Relaxed structures: Cmc21 SrBi2Ta2O9(110) on Fm-3m SrF2(110)

1 cell of SrBi2Ta2O9(110) on 3 of SrF2(110), with [001] along [001]; the film is strained by +4.6% and −3.4% in the plane and +0.1% along its normal. The learned potential PET-MAD placed the film on the substrate, for up to three pairs of terminations. DFT then relaxed up to 6 Å on each side of the interface, with the rest of the substrate held and the rest of the film rigid, and the same atoms of each slab alone.

The interface (16 Bi, 54 F, 72 O, 35 Sr and 16 Ta atoms), relaxed in r2SCAN+rVV10:
193
Lattice="0 5.7739 0 -12.2482 0 0 0 0 53.76" pbc="T T F"
F -10.206 1.354 7.184
F -6.123 1.354 7.184
F -2.04 1.354 7.184
F -10.206 4.419 7.177
F -6.123 4.419 7.177
F -2.04 4.419 7.177
Sr -8.166 0 7.312
Sr -4.083 0 7.312
Sr 0 0 7.312
Sr -10.208 2.887 9.136
Sr -6.125 2.887 9.136
Sr -2.042 2.887 9.136
F -8.165 1.447 9.224
F -4.082 1.447 9.224
F 0.001 1.447 9.224
F -8.165 4.326 9.222
F -4.082 4.326 9.222
F 0.001 4.326 9.222
F -10.207 1.446 11.227
F -6.124 1.446 11.227
F -2.041 1.446 11.227
F -10.206 4.326 11.225
F -6.123 4.326 11.225
F -2.041 4.326 11.225
Sr -8.166 0 11.261
Sr -4.083 0 11.261
Sr -0.001 0 11.261
F -8.165 1.444 13.282
F -4.083 1.444 13.282
F 0 1.444 13.282
Sr -10.207 2.887 13.282
Sr -6.124 2.887 13.282
Sr -2.041 2.887 13.282
F -8.165 4.33 13.282
F -4.083 4.33 13.282
F 0 4.33 13.282
Sr -8.165 0 15.323
Sr -4.083 0 15.323
Sr 0 0 15.323
F -10.207 1.444 15.323
F -6.124 1.444 15.323
F -2.041 1.444 15.323
F -10.207 4.33 15.323
F -6.124 4.33 15.323
F -2.041 4.33 15.323
F -8.165 1.444 17.365
F -4.083 1.444 17.365
F 0 1.444 17.365
Sr -10.207 2.887 17.365
Sr -6.124 2.887 17.365
Sr -2.041 2.887 17.365
F -8.165 4.33 17.365
F -4.083 4.33 17.365
F 0 4.33 17.365
Sr -0.03 5.752 19.341
Sr -4.099 0.017 19.364
F -10.2 1.39 19.401
F -6.125 1.501 19.449
F -2.046 1.459 19.423
F -10.219 4.329 19.401
F -6.126 4.321 19.415
F -2.029 4.314 19.388
Sr -8.114 0.001 19.524
F -3.945 4.343 21.276
F -4.02 1.374 21.412
F -0.09 1.442 21.394
Sr -10.188 2.824 21.365
F -0.085 4.226 21.37
Sr -2.132 2.852 21.524
Sr -6.073 2.98 21.497
F -8.289 4.248 21.494
F -8.142 1.48 21.611
F -6.275 5.475 22.335
Sr -12.106 5.715 23.184
Sr -4.229 5.64 23.332
F -10.217 1.393 23.397
F -10.263 4.24 23.366
F -4.397 3.023 23.458
Sr -8.237 5.628 23.738
F -1.893 1.566 24.103
O -1.937 4.718 24.201
O -6.111 4.763 25.073
F -6.115 1.669 25.343
Bi -11.049 2.759 25.399
O -12.147 0.353 25.602
Ta -1.781 0.053 25.709
O -3.768 0.365 25.761
Sr -3.855 2.931 25.763
O -9.566 4.228 26.009
O -9.562 1.451 26.096
Ta -5.705 0.022 26.526
O -1.848 4.495 27.036
O -1.843 1.69 27.053
O -7.356 0.187 27.36
Bi -8.164 2.74 27.372
Bi -10.454 5.622 27.429
O -11.673 3.112 27.477
O -4.934 4.437 27.674
O -4.99 1.629 27.847
Ta -1.129 2.974 28.311
O -9.192 4.298 28.726
Sr -3.094 0.1 28.806
O -9.168 1.454 28.836
O -2.987 3.176 29.071
Ta -5.003 2.984 29.193
O -6.85 3.263 29.365
O -0.752 4.579 29.598
O -0.771 1.682 29.681
Bi -7.677 5.503 29.73
Bi -9.991 2.617 30.541
O -4.761 4.624 30.478
O -4.718 1.738 30.656
O -10.876 0.34 30.924
Ta -0.472 0.085 31.022
O -2.506 0.28 31.251
O -8.557 4.327 31.372
O -8.506 1.423 31.543
Sr -2.453 2.966 31.475
Ta -4.447 0.116 31.912
O -0.55 4.501 32.395
O -0.526 1.609 32.514
O -6.157 0.278 32.632
Bi -7.043 2.602 32.727
Bi -9.483 5.515 32.923
O -10.432 3.226 32.989
O -3.825 4.472 33.113
O -3.793 1.589 33.268
Ta -12.125 2.974 33.727
O -8.039 4.289 34.1
Sr -1.868 0.081 34.165
O -7.997 1.404 34.262
O -1.824 3.165 34.386
Ta -3.85 3.003 34.621
O -5.703 3.159 34.742
O -11.856 4.602 35.004
O -11.824 1.72 35.147
Bi -6.544 5.487 35.099
Bi -8.825 2.617 35.945
O -3.595 4.624 35.883
O -3.552 1.738 36.06
O -9.71 0.34 36.328
Ta -11.554 0.085 36.426
O -1.34 0.28 36.656
O -7.391 4.327 36.776
O -7.34 1.423 36.947
Sr -1.288 2.966 36.879
Ta -3.281 0.116 37.316
O -11.632 4.501 37.799
O -11.608 1.609 37.918
O -4.991 0.278 38.036
Bi -5.877 2.602 38.132
Bi -8.318 5.515 38.327
O -9.267 3.226 38.393
O -2.66 4.472 38.517
O -2.628 1.589 38.672
Ta -10.959 2.974 39.131
O -6.873 4.289 39.505
Sr -0.702 0.081 39.57
O -6.831 1.404 39.667
O -0.658 3.165 39.791
Ta -2.684 3.003 40.025
O -4.537 3.159 40.146
O -10.69 4.602 40.409
Bi -5.378 5.487 40.503
O -10.658 1.72 40.551
O -2.404 1.709 41.43
Bi -7.638 2.578 41.373
O -2.401 4.595 41.352
Ta -10.367 0.078 41.843
O -8.529 0.405 41.752
O -0.146 0.297 41.926
Sr -0.074 3.057 42.169
O -6.199 4.336 42.246
O -6.143 1.458 42.39
Ta -1.944 0.089 42.726
O -10.544 1.663 43.242
O -10.444 4.606 43.265
O -3.577 0.244 43.72
Bi -4.793 2.614 43.706
Bi -7.119 5.503 43.841
O -1.236 1.705 43.887
O -1.208 4.608 43.938
O -8.163 3.341 44.044
Ta -9.855 2.778 44.572
O -5.623 4.295 44.959
O -5.646 1.25 45.078
Sr -11.619 0.103 45.238
Ta -1.245 2.822 45.385
O -11.563 3.438 45.459
O -9.581 1.436 45.737
O -2.98 3.455 45.674
Bi -4.143 5.563 45.721
O -1.024 1.466 46.547

The strained slab of Cmc21 SrBi2Ta2O9(110) alone (16 Bi, 72 O, 8 Sr and 16 Ta atoms), relaxed in r2SCAN+rVV10:
112
Lattice="0 5.7739 0 -12.2482 0 0 0 0 35.84" pbc="T T F"
O -2.115 4.343 6.913
O -0.201 0.609 7.725
Bi -11.261 2.687 7.706
O -5.821 4.311 7.701
O -3.845 0.568 7.962
Ta -1.911 5.72 8.053
Sr -3.778 3 8.227
O -9.77 4.154 8.366
O -9.781 1.422 8.468
Ta -5.552 5.671 8.844
O -7.243 0.48 9.321
O -1.955 1.718 9.499
Bi -8.284 2.632 9.585
O -1.9 4.607 9.559
O -11.829 3.118 9.716
Bi -10.584 5.528 9.746
O -4.965 1.717 10.193
O -4.876 4.558 10.191
Ta -1.205 2.968 10.716
O -9.243 4.378 11.048
O -9.199 1.462 11.176
Sr -3.089 0.178 11.265
O -3.011 3.198 11.503
Ta -5.041 2.987 11.6
O -6.882 3.299 11.703
O -0.728 4.567 12.024
O -0.774 1.688 12.079
Bi -7.742 5.473 12.082
Bi -9.989 2.622 12.936
O -4.759 4.628 12.874
O -4.716 1.742 13.051
O -10.874 0.345 13.319
Ta -0.47 0.089 13.417
O -2.504 0.284 13.647
O -8.555 4.332 13.767
O -8.504 1.427 13.938
Sr -2.452 2.971 13.87
Ta -4.445 0.121 14.307
O -0.548 4.505 14.79
O -0.524 1.613 14.909
O -6.155 0.282 15.027
Bi -7.041 2.606 15.123
Bi -9.482 5.519 15.318
O -10.431 3.231 15.384
O -3.824 4.476 15.508
O -3.791 1.593 15.664
Ta -12.123 2.978 16.122
O -8.037 4.294 16.496
Sr -1.866 0.085 16.561
O -7.995 1.409 16.658
O -1.822 3.169 16.782
Ta -3.848 3.008 17.016
O -5.701 3.163 17.137
O -11.854 4.606 17.4
O -11.822 1.724 17.542
Bi -6.542 5.492 17.494
Bi -8.823 2.622 18.34
O -3.593 4.628 18.278
O -3.55 1.742 18.456
O -9.708 0.345 18.724
Ta -11.553 0.089 18.822
O -1.338 0.284 19.051
O -7.389 4.332 19.171
O -7.338 1.427 19.342
Sr -1.286 2.971 19.275
Ta -3.28 0.121 19.712
O -11.63 4.505 20.195
O -11.606 1.613 20.314
O -4.989 0.282 20.431
Bi -5.875 2.606 20.527
Bi -8.316 5.519 20.723
O -9.265 3.231 20.788
O -2.658 4.476 20.913
O -2.626 1.593 21.068
Ta -10.957 2.978 21.526
O -6.872 4.294 21.9
Sr -0.7 0.085 21.965
O -6.829 1.409 22.062
O -0.657 3.169 22.186
Ta -2.683 3.008 22.421
O -4.536 3.163 22.542
O -10.689 4.606 22.804
O -10.656 1.724 22.947
Bi -5.376 5.492 22.898
O -2.399 4.599 23.747
O -2.402 1.714 23.826
Bi -7.636 2.583 23.768
O -8.527 0.409 24.148
Ta -10.365 0.083 24.239
O -0.144 0.302 24.322
Sr -0.072 3.062 24.564
O -6.197 4.341 24.642
O -6.141 1.463 24.786
Ta -1.942 0.094 25.121
O -10.542 1.667 25.638
O -10.442 4.611 25.66
O -3.575 0.248 26.116
Bi -4.792 2.618 26.102
Bi -7.117 5.508 26.237
O -1.234 1.71 26.283
O -1.206 4.612 26.333
O -8.162 3.345 26.44
Ta -9.854 2.782 26.968
O -5.621 4.299 27.355
O -5.644 1.255 27.474
Sr -11.617 0.108 27.633
Ta -1.243 2.827 27.78
O -11.561 3.442 27.854
O -9.579 1.441 28.133
O -2.978 3.46 28.069
Bi -4.141 5.567 28.117
O -1.022 1.47 28.943

The interface (16 Bi, 54 F, 72 O, 35 Sr and 16 Ta atoms), relaxed in r2SCAN+rVV10:
193
Lattice="0 5.7739 0 -12.2482 0 0 0 0 53.76" pbc="T T F"
F -10.206 1.354 7.195
F -6.123 1.354 7.195
F -2.04 1.354 7.195
F -10.206 4.419 7.187
F -6.123 4.419 7.187
F -2.04 4.419 7.187
Sr -8.166 0 7.323
Sr -4.083 0 7.323
Sr 0 0 7.323
Sr -10.208 2.887 9.147
Sr -6.125 2.887 9.147
Sr -2.042 2.887 9.147
F -8.165 1.447 9.235
F -4.082 1.447 9.235
F 0.001 1.447 9.235
F -8.165 4.326 9.233
F -4.082 4.326 9.233
F 0.001 4.326 9.233
F -10.207 1.446 11.237
F -6.124 1.446 11.237
F -2.041 1.446 11.237
F -10.206 4.326 11.236
F -6.123 4.326 11.236
F -2.041 4.326 11.236
Sr -8.166 0 11.271
Sr -4.083 0 11.271
Sr -0.001 0 11.271
F -8.165 1.444 13.292
F -4.083 1.444 13.292
F 0 1.444 13.292
Sr -10.207 2.887 13.292
Sr -6.124 2.887 13.292
Sr -2.041 2.887 13.292
F -8.165 4.33 13.292
F -4.083 4.33 13.292
F 0 4.33 13.292
Sr -8.165 0 15.334
Sr -4.083 0 15.334
Sr 0 0 15.334
F -10.207 1.444 15.334
F -6.124 1.444 15.334
F -2.041 1.444 15.334
F -10.207 4.33 15.334
F -6.124 4.33 15.334
F -2.041 4.33 15.334
F -8.165 1.444 17.375
F -4.083 1.444 17.375
F 0 1.444 17.375
Sr -10.207 2.887 17.375
Sr -6.124 2.887 17.375
Sr -2.041 2.887 17.375
F -8.165 4.33 17.375
F -4.083 4.33 17.375
F 0 4.33 17.375
Sr -4.115 0.019 19.362
F -10.151 1.438 19.393
F -2.106 1.438 19.391
F -6.106 1.464 19.426
F -2.021 4.382 19.428
Sr -8.164 5.762 19.373
Sr -12.196 0.014 19.488
F -10.204 4.291 19.46
F -6.139 4.303 19.453
F -0.022 1.718 21.143
F -8.068 1.442 21.294
F -4.136 1.553 21.426
Sr -1.971 2.945 21.376
F -4.168 4.322 21.413
Sr -10.157 2.826 21.494
F -8.128 4.472 21.48
Sr -6.228 2.916 21.566
F -12.154 4.417 21.762
F -10.459 0.695 22.716
Sr -3.845 0.031 23.194
F -1.888 1.415 23.35
Sr -8.313 0.22 23.407
F -8.214 2.79 23.482
F -2.05 4.256 23.466
Sr -0.026 5.702 24.059
O -5.922 1.067 24.197
F -5.756 4.238 24.287
F -10.035 4.481 25.042
O -10.02 1.357 25.433
Bi -2.722 2.771 25.427
O -3.796 5.748 25.661
Ta -5.693 0.047 25.759
Sr -7.731 2.92 25.78
O -7.719 5.569 25.84
O -1.234 1.377 26.061
O -1.261 4.175 26.075
Ta -9.619 0.029 26.615
O -5.827 1.424 27.09
O -5.704 4.224 27.061
O -11.292 5.355 27.336
Bi -12.073 2.871 27.406
O -3.337 2.727 27.513
Bi -2.135 5.697 27.47
O -8.875 4.093 27.718
O -8.964 1.273 27.983
Ta -5.043 2.852 28.347
O -0.772 1.3 28.825
O -0.946 4.157 28.801
Sr -7.002 5.653 28.835
O -6.904 2.901 29.102
Ta -8.947 2.848 29.228
O -10.805 3.054 29.426
O -4.654 4.322 29.65
O -4.691 1.432 29.687
Bi -11.624 5.364 29.765
O -8.672 4.434 30.506
Bi -1.653 2.428 30.568
O -8.629 1.548 30.683
O -2.538 0.151 30.952
Ta -4.383 5.669 31.049
O -6.416 0.09 31.279
O -0.219 4.137 31.399
Sr -6.364 2.777 31.503
O -0.168 1.233 31.57
Ta -8.358 5.701 31.94
O -4.46 4.311 32.423
O -4.436 1.419 32.542
O -10.067 0.088 32.659
Bi -10.953 2.412 32.755
O -2.095 3.037 33.016
Bi -1.146 5.325 32.95
O -7.736 4.282 33.14
O -7.704 1.399 33.296
Ta -3.787 2.784 33.754
O -11.95 4.099 34.128
Sr -5.779 5.665 34.193
O -11.907 1.214 34.29
O -5.735 2.975 34.414
Ta -7.761 2.813 34.648
O -9.614 2.969 34.77
O -3.519 4.412 35.032
Bi -10.454 5.297 35.126
O -3.486 1.53 35.174
O -7.506 4.434 35.91
Bi -0.487 2.428 35.973
O -7.463 1.548 36.088
O -1.373 0.151 36.356
Ta -3.217 5.669 36.454
O -5.251 0.09 36.683
O -11.302 4.137 36.804
Sr -5.198 2.777 36.907
O -11.251 1.233 36.975
Ta -7.192 5.701 37.344
O -3.295 4.311 37.827
O -3.271 1.419 37.946
O -8.902 0.088 38.064
Bi -9.788 2.412 38.16
O -0.929 3.037 38.421
Bi -12.228 5.325 38.355
O -6.571 4.282 38.545
O -6.538 1.399 38.7
Ta -2.622 2.784 39.159
O -10.784 4.099 39.532
Sr -4.613 5.665 39.597
O -10.742 1.214 39.694
O -4.569 2.975 39.818
Ta -6.595 2.813 40.053
O -8.448 2.969 40.174
O -2.353 4.412 40.436
Bi -9.289 5.297 40.531
O -2.32 1.53 40.579
O -6.292 4.353 41.359
O -6.344 1.467 41.497
Bi -11.523 2.412 41.461
O -0.149 0.097 41.699
Ta -1.987 5.759 41.847
O -4.075 0.062 41.967
Sr -3.979 2.724 42.197
O -10.102 4.102 42.303
O -10.008 1.175 42.374
Ta -5.875 0.012 42.739
O -2.134 4.179 43.115
O -2.108 1.233 43.345
Bi -8.676 2.559 43.733
O -7.484 5.406 43.707
Bi -10.962 5.508 43.83
O -12.03 2.543 43.894
O -4.991 4.246 43.855
O -5.277 1.294 44.097
Ta -1.478 3.04 44.47
O -9.482 1.003 45.027
O -9.604 4.068 45.022
Sr -3.239 0.018 45.245
Ta -5.169 3.119 45.329
O -3.221 2.483 45.394
O -7.052 2.967 45.509
O -1.171 4.397 45.628
Bi -8.053 5.294 45.721
O -4.882 4.421 46.544

The strained slab of Cmc21 SrBi2Ta2O9(110) alone (16 Bi, 72 O, 8 Sr and 16 Ta atoms), relaxed in r2SCAN+rVV10:
112
Lattice="0 5.7739 0 -12.2482 0 0 0 0 35.84" pbc="T T F"
O -6.074 1.52 6.929
Bi -2.916 2.381 7.743
O -9.788 1.529 7.869
O -3.911 0.097 7.97
Ta -5.794 0.217 8.144
O -7.751 5.352 8.066
Sr -7.712 2.899 8.234
O -1.356 1.176 8.448
O -1.502 3.882 8.455
Ta -9.49 0.148 9
O -5.681 4.181 9.381
O -11.184 5.4 9.533
O -5.99 1.353 9.61
Bi -0.002 2.637 9.643
Bi -2.275 5.452 9.742
O -3.496 2.495 9.755
O -8.86 4.108 10.125
O -8.853 1.267 10.387
Ta -5.092 2.864 10.744
O -0.95 4.077 11.096
O -0.857 1.214 11.166
Sr -6.989 5.592 11.271
O -6.896 2.943 11.5
Ta -8.989 2.875 11.631
O -10.827 2.982 11.77
O -4.611 4.323 11.994
Bi -11.687 5.304 12.029
O -4.695 1.444 12.098
Bi -1.647 2.418 12.943
O -8.665 4.424 12.881
O -8.622 1.538 13.058
O -2.532 0.141 13.327
Ta -4.376 5.659 13.424
O -6.41 0.08 13.654
O -0.212 4.128 13.774
O -0.162 1.223 13.945
Sr -6.357 2.767 13.877
Ta -8.351 5.691 14.315
O -4.454 4.301 14.797
O -4.43 1.409 14.917
O -10.061 0.078 15.034
Bi -10.947 2.402 15.13
Bi -1.139 5.315 15.325
O -2.088 3.027 15.391
O -7.73 4.272 15.515
O -7.697 1.389 15.671
Ta -3.781 2.774 16.129
O -11.943 4.09 16.503
Sr -5.772 5.655 16.568
O -11.901 1.204 16.665
O -5.728 2.965 16.789
Ta -7.754 2.803 17.023
O -9.607 2.959 17.145
O -3.512 4.402 17.407
O -3.479 1.52 17.549
Bi -10.448 5.288 17.501
Bi -0.481 2.418 18.348
O -7.499 4.424 18.285
O -7.456 1.538 18.463
O -1.366 0.141 18.731
Ta -3.21 5.659 18.829
O -5.244 0.08 19.058
O -11.295 4.128 19.178
O -11.244 1.223 19.349
Sr -5.192 2.767 19.282
Ta -7.186 5.691 19.719
O -3.288 4.301 20.202
O -3.264 1.409 20.321
O -8.895 0.078 20.439
Bi -9.781 2.402 20.534
Bi -12.222 5.315 20.73
O -0.923 3.027 20.796
O -6.564 4.272 20.92
O -6.532 1.389 21.075
Ta -2.615 2.774 21.534
O -10.778 4.09 21.907
Sr -4.606 5.655 21.972
O -10.735 1.204 22.069
O -4.563 2.965 22.193
Ta -6.588 2.803 22.428
O -8.441 2.959 22.549
O -2.346 4.402 22.811
Bi -9.282 5.288 22.906
O -2.314 1.52 22.954
O -6.285 4.343 23.734
Bi -11.517 2.402 23.835
O -6.338 1.457 23.872
O -0.143 0.087 24.074
Ta -1.98 5.749 24.222
O -4.069 0.052 24.342
Sr -3.973 2.715 24.572
O -10.001 1.165 24.749
O -10.095 4.092 24.678
Ta -5.869 0.002 25.114
O -2.127 4.17 25.49
O -2.101 1.223 25.72
Bi -8.669 2.549 26.108
O -7.478 5.397 26.082
O -4.985 4.237 26.23
Bi -10.956 5.498 26.205
O -12.024 2.534 26.269
O -5.271 1.284 26.472
Ta -1.472 3.03 26.845
O -9.476 0.994 27.402
O -9.597 4.059 27.397
Sr -3.232 0.008 27.62
Ta -5.163 3.109 27.704
O -3.214 2.473 27.769
O -7.046 2.958 27.884
O -1.164 4.387 28.003
Bi -8.047 5.284 28.095
O -4.875 4.411 28.919

The interface (16 Bi, 54 F, 72 O, 35 Sr and 16 Ta atoms), relaxed in r2SCAN+rVV10:
193
Lattice="0 5.7739 0 -12.2482 0 0 0 0 53.76" pbc="T T F"
F -10.206 1.354 6.905
F -6.123 1.354 6.905
F -2.04 1.354 6.905
F -10.206 4.419 6.897
F -6.123 4.419 6.897
F -2.04 4.419 6.897
Sr -8.166 0 7.033
Sr -4.083 0 7.033
Sr 0 0 7.033
F -8.165 1.447 8.945
F -4.082 1.447 8.945
F 0.001 1.447 8.945
Sr -10.208 2.887 8.857
Sr -6.125 2.887 8.857
Sr -2.042 2.887 8.857
F -8.165 4.326 8.943
F -4.082 4.326 8.943
F 0.001 4.326 8.943
F -10.207 1.446 10.947
F -6.124 1.446 10.947
F -2.041 1.446 10.947
F -10.206 4.326 10.946
F -6.123 4.326 10.946
F -2.041 4.326 10.946
Sr -8.166 0 10.981
Sr -4.083 0 10.981
Sr -0.001 0 10.981
F -8.165 1.444 13.003
F -4.083 1.444 13.003
F 0 1.444 13.003
Sr -10.207 2.887 13.003
Sr -6.124 2.887 13.003
Sr -2.041 2.887 13.003
F -8.165 4.33 13.003
F -4.083 4.33 13.003
F 0 4.33 13.003
Sr -8.165 0 15.044
Sr -4.083 0 15.044
Sr 0 0 15.044
F -10.207 1.444 15.044
F -6.124 1.444 15.044
F -2.041 1.444 15.044
F -10.207 4.33 15.044
F -6.124 4.33 15.044
F -2.041 4.33 15.044
F -8.165 1.444 17.085
F -4.083 1.444 17.085
F 0 1.444 17.085
Sr -10.207 2.887 17.085
Sr -6.124 2.887 17.085
Sr -2.041 2.887 17.085
F -8.165 4.33 17.085
F -4.083 4.33 17.085
F 0 4.33 17.085
Sr -4.08 0.033 19.14
F -10.183 1.403 19.097
F -6.137 1.458 19.105
F -2.062 1.464 19.119
F -10.174 4.294 19.128
F -2.042 4.351 19.128
Sr -0.017 5.761 19.084
F -6.158 4.346 19.155
Sr -8.16 5.769 19.16
F -0.046 1.513 20.99
F -4.134 1.502 21.126
Sr -10.199 2.762 21.092
F -12.171 4.276 21.131
F -8.062 1.478 21.16
Sr -6.095 2.934 21.159
Sr -2.085 2.95 21.231
F -4.063 4.402 21.191
F -8.341 4.358 21.429
F -10.168 0.926 22.702
Sr -0.132 0.075 22.95
F -2.106 1.375 22.955
F -6.126 4.46 23.092
F -6.077 1.462 23.166
Sr -4.069 0.068 23.283
Sr -8.077 0.142 23.364
F -2.099 4.47 23.475
F -11.804 3.99 24.534
O -12.131 1.217 24.98
Bi -6.766 3.071 25.102
O -3.631 0.941 25.621
O -9.546 2.468 25.553
O -4.762 3.581 25.684
O -7.321 4.979 25.813
Ta -11.325 2.565 25.91
Sr -1.468 5.375 26.079
O -1.698 2.869 26.441
Ta -3.485 2.467 26.647
O -6.711 1.91 26.88
O -11.578 4.281 27.146
O -11.429 1.525 27.534
Bi -6.042 5.544 27.452
O -3.416 4.327 27.998
Bi -8.454 2.327 28.21
O -3.482 1.499 28.304
Ta -11.227 5.551 28.541
O -9.39 5.719 28.487
O -1.104 5.771 28.68
O -7.078 4.028 28.826
Sr -0.98 2.628 28.974
O -7.043 0.995 29.189
Ta -2.969 5.516 29.393
O -11.335 4.168 29.937
O -11.297 1.238 30.13
O -4.668 0.002 30.217
Bi -5.465 2.216 30.339
O -8.931 2.83 30.491
Bi -8.016 5.138 30.477
O -2.357 4.143 30.633
O -2.31 1.255 30.81
Ta -10.641 2.64 31.268
O -6.556 3.956 31.642
Sr -0.384 5.521 31.707
O -6.513 1.071 31.804
O -0.341 2.831 31.928
Ta -2.366 2.67 32.162
O -4.22 2.825 32.284
O -10.373 4.269 32.546
Bi -5.06 5.154 32.64
O -10.34 1.386 32.688
O -2.112 4.29 33.424
Bi -7.341 2.284 33.487
O -2.069 1.404 33.602
O -8.227 0.007 33.87
Ta -10.071 5.525 33.968
O -12.105 5.72 34.197
O -5.907 3.994 34.318
Sr -12.052 2.633 34.421
O -5.857 1.089 34.489
Ta -1.798 5.557 34.858
O -10.149 4.168 35.341
O -10.125 1.275 35.46
O -3.508 5.718 35.578
Bi -4.393 2.269 35.673
O -7.783 2.893 35.935
Bi -6.834 5.181 35.869
O -1.176 4.138 36.059
O -1.144 1.255 36.214
Ta -9.476 2.64 36.673
O -5.39 3.956 37.047
Sr -11.467 5.521 37.111
O -5.348 1.071 37.209
O -11.423 2.831 37.332
Ta -1.201 2.67 37.567
O -3.054 2.825 37.688
O -9.207 4.269 37.95
Bi -3.894 5.154 38.045
O -9.174 1.386 38.093
O -0.946 4.29 38.829
Bi -6.176 2.284 38.891
O -0.903 1.404 39.006
O -7.061 0.007 39.275
Ta -8.905 5.525 39.372
O -10.939 5.72 39.602
O -4.742 3.994 39.722
Sr -10.887 2.633 39.825
O -4.691 1.089 39.893
Ta -0.632 5.557 40.263
O -8.983 4.168 40.745
O -8.959 1.275 40.864
O -2.342 5.718 40.982
Bi -3.228 2.269 41.078
O -6.616 2.932 41.193
Bi -5.773 5.132 41.212
O -12.205 4.133 41.476
O -12.184 1.241 41.689
Ta -8.247 2.64 42.101
O -4.224 3.895 42.329
O -4.238 1.071 42.647
Sr -10.18 5.544 42.566
O -10.152 2.793 42.902
Ta 0 2.667 42.985
O -1.825 2.87 43.068
O -7.85 4.378 43.19
O -7.606 1.413 43.34
Bi -2.855 5.17 43.351
Bi -5.211 2.365 44.225
O -11.922 4.307 44.189
O -11.99 1.519 44.635
Ta -7.68 5.423 44.82
O -4.238 4.466 44.859
O -9.376 0.343 45.031
O -3.617 1.595 45.355
O -6.167 0.612 45.549
Sr -9.889 2.86 45.541
Ta -0.067 5.56 45.535
O -7.755 3.946 45.88
O -1.812 5.401 46.071
Bi -4.133 5.745 46.483
O -11.268 4.936 46.831

The strained slab of Cmc21 SrBi2Ta2O9(110) alone (16 Bi, 72 O, 8 Sr and 16 Ta atoms), relaxed in r2SCAN+rVV10:
112
Lattice="0 5.7739 0 -12.2482 0 0 0 0 35.84" pbc="T T F"
O -12.187 3.274 6.791
Bi -7.211 2.749 7.197
O -9.453 2.511 7.591
O -3.499 0.82 7.875
Ta -11.194 2.724 8.153
O -5.08 3.337 8.168
Sr -1.412 5.277 8.198
O -7.619 4.389 8.33
O -1.875 2.957 8.744
O -7.089 1.465 8.802
Ta -3.604 2.329 8.878
O -11.723 1.129 9.119
O -11.462 4.136 9.409
Bi -6.021 5.163 9.442
Bi -8.412 2.243 10.348
O -3.575 4.294 10.313
O -9.475 0.123 10.624
O -3.56 1.458 10.579
Ta -11.29 5.602 10.754
O -1.135 5.702 10.827
Sr -1.11 2.659 11.141
O -6.968 3.945 11.057
O -6.991 1.009 11.351
Ta -3.038 5.505 11.611
O -11.332 4.236 12.113
O -11.378 1.343 12.153
Bi -5.47 2.216 12.498
O -4.685 5.748 12.504
Bi -7.919 5.167 12.637
O -8.966 2.808 12.702
O -2.335 4.151 12.844
O -2.32 1.273 12.998
Ta -10.652 2.658 13.456
O -6.566 3.974 13.83
Sr -0.395 5.539 13.895
O -6.524 1.088 13.992
O -0.351 2.849 14.116
Ta -2.377 2.687 14.35
O -4.23 2.843 14.472
O -10.383 4.286 14.734
Bi -5.071 5.171 14.828
O -10.351 1.404 14.876
O -2.122 4.308 15.612
Bi -7.352 2.302 15.675
O -2.079 1.422 15.79
O -8.238 0.025 16.058
Ta -10.082 5.543 16.156
O -12.115 5.738 16.385
O -5.918 4.011 16.505
Sr -12.063 2.651 16.609
O -5.867 1.107 16.677
Ta -1.809 5.575 17.046
O -10.159 4.185 17.529
O -10.135 1.293 17.648
O -3.518 5.736 17.766
Bi -4.404 2.286 17.861
O -7.794 2.911 18.123
Bi -6.845 5.199 18.057
O -1.187 4.156 18.247
O -1.155 1.273 18.402
Ta -9.486 2.658 18.86
O -5.401 3.974 19.234
Sr -11.478 5.539 19.299
O -5.358 1.088 19.396
O -11.434 2.849 19.52
Ta -1.212 2.687 19.755
O -3.065 2.843 19.876
O -9.218 4.286 20.138
Bi -3.905 5.171 20.233
O -9.185 1.404 20.281
O -0.957 4.308 21.017
Bi -6.187 2.302 21.079
O -0.914 1.422 21.194
O -7.072 0.025 21.462
Ta -8.916 5.543 21.56
O -10.95 5.738 21.79
O -4.753 4.011 21.91
Sr -10.898 2.651 22.013
O -4.702 1.107 22.081
Ta -0.643 5.575 22.45
O -8.994 4.185 22.933
O -8.97 1.293 23.052
O -2.353 5.736 23.17
Bi -3.239 2.286 23.266
O -6.627 2.95 23.381
Bi -5.784 5.149 23.4
O -12.216 4.151 23.664
O -12.195 1.258 23.877
Ta -8.257 2.658 24.289
O -4.234 3.913 24.517
O -4.249 1.088 24.835
Sr -10.191 5.562 24.754
O -10.163 2.81 25.09
Ta -0.01 2.685 25.172
O -1.835 2.888 25.256
O -7.861 4.395 25.378
O -7.616 1.431 25.528
Bi -2.865 5.187 25.538
Bi -5.221 2.383 26.413
O -11.933 4.325 26.377
O -12.001 1.536 26.823
O -4.249 4.484 27.047
Ta -7.691 5.441 27.008
O -9.387 0.361 27.219
O -3.628 1.613 27.543
O -6.178 0.63 27.737
Sr -9.899 2.878 27.729
Ta -0.078 5.578 27.722
O -7.766 3.963 28.068
O -1.823 5.418 28.259
Bi -4.144 5.763 28.671
O -11.278 4.954 29.019
